Relaxed surfaces of ScMnRh2 (P4/mmm)

Miller indices refer to the conventional cell with roughly a = 3.1 Å, c = 6.2 Å. A slab's termination, or an adsorbate's site, needn't be the most stable one. Unless it was free, the lattice is the bulk crystal's, which may come from another functional.

A (110) slab (5 Mn, 10 Rh and 5 Sc atoms, net moment 23.9 μB), relaxed in r2SCAN:
20
Lattice="4.4511 0 0 0 6.1722 0 0 0 23.8022" pbc="T T F"
Sc 0 0 7.348
Mn 0 3.086 7.526
Rh 2.226 1.584 7.594
Rh 2.226 4.588 7.594
Sc 2.226 0 9.653
Rh 0 1.571 9.67
Mn 2.226 3.086 9.71
Rh 0 4.601 9.67
Sc 0 0 11.901
Rh 2.226 1.591 11.901
Mn 0 3.086 11.901
Rh 2.226 4.581 11.901
Sc 2.226 0 14.149
Rh 0 1.571 14.132
Mn 2.226 3.086 14.092
Rh 0 4.601 14.132
Rh 2.226 1.584 16.208
Rh 2.226 4.588 16.208
Mn 0 3.086 16.276
Sc 0 0 16.454

A (102) slab (5 Mn, 10 Rh and 5 Sc atoms, net moment 24 μB), relaxed in r2SCAN:
20
Lattice="3.1474 0 0 0 8.8159 0 0 0 23.7876" pbc="T T F"
Sc 0 4.369 7.433
Mn 0 8.675 7.497
Rh 1.574 2.143 7.587
Rh 1.574 6.491 7.654
Sc 0 2.094 9.681
Rh 1.574 4.326 9.696
Mn 0 6.479 9.719
Rh 1.574 8.647 9.662
Rh 1.574 2.074 11.924
Mn 0 4.235 11.894
Rh 1.574 6.395 11.863
Sc 0 8.642 11.894
Mn 0 1.99 14.068
Rh 1.574 4.143 14.091
Sc 0 6.375 14.106
Rh 1.574 8.638 14.126
Rh 1.574 1.978 16.134
Rh 1.574 6.326 16.2
Mn 0 8.61 16.291
Sc 0 4.101 16.355

A (101) slab (8 Mn, 16 Rh and 8 Sc atoms, net moment 37.7 μB), relaxed in r2SCAN:
32
Lattice="3.1474 0 0 0 13.8566 0 0 0 26.1155" pbc="T T F"
Mn 0 2.54 7.598
Rh 1.574 0.634 8.399
Rh 1.574 7.637 8.431
Sc 0 5.611 8.755
Sc 0 12.385 8.761
Rh 1.574 3.441 9.468
Rh 1.574 10.353 9.549
Mn 0 1.336 10.331
Mn 0 8.27 10.352
Rh 1.574 13.099 10.94
Rh 1.574 6.199 10.969
Sc 0 4.083 11.622
Sc 0 10.994 11.615
Rh 1.574 1.942 12.371
Rh 1.574 8.854 12.399
Mn 0 13.751 13.039
Mn 0 6.814 13.076
Rh 1.574 4.766 13.745
Rh 1.574 11.71 13.716
Sc 0 2.625 14.494
Sc 0 9.57 14.5
Rh 1.574 0.508 15.147
Rh 1.574 7.465 15.176
Mn 0 5.372 15.785
Mn 0 12.294 15.763
Rh 1.574 3.267 16.648
Rh 1.574 10.212 16.567
Sc 0 1.097 17.36
Sc 0 8.179 17.355
Rh 1.574 6.074 17.717
Rh 1.574 12.927 17.684
Mn 0 4.168 18.518

A (212) slab (9 Mn, 18 Rh and 9 Sc atoms, net moment 43.1 μB), relaxed in r2SCAN:
36
Lattice="6.9283 0 0 -1.4298 6.891 0 0 0 25.1878" pbc="T T F"
Sc 4.125 5.258 7.483
Mn 1.237 1.657 7.572
Rh 6.158 3.493 7.699
Rh 1.938 6.786 7.687
Sc 4.123 2.243 8.618
Rh 2.001 3.975 8.69
Rh 6.195 0.522 8.799
Mn -0.114 5.716 8.811
Rh 1.933 1.12 10.03
Rh 4.76 4.582 10.035
Mn -0.102 2.863 10.06
Sc 2.636 6.299 10.069
Rh 4.762 1.726 11.304
Sc 2.643 3.421 11.261
Rh 0.495 5.14 11.33
Mn 5.379 6.868 11.332
Sc 2.639 0.548 12.594
Rh 0.504 2.272 12.561
Mn 5.388 3.993 12.594
Rh 3.344 5.714 12.626
Mn 5.397 1.118 13.855
Rh 3.353 2.846 13.858
Sc 1.206 4.565 13.926
Rh -0.914 6.26 13.884
Sc 1.212 1.687 15.119
Mn 3.95 5.123 15.127
Rh 6.016 3.404 15.153
Rh 1.915 6.866 15.158
Rh 6.011 0.573 16.388
Mn 3.962 2.27 16.377
Rh 1.847 4.011 16.497
Sc -0.274 5.743 16.57
Rh 1.91 1.2 17.501
Rh 4.618 4.493 17.489
Mn 2.611 6.329 17.616
Sc -0.277 2.728 17.705
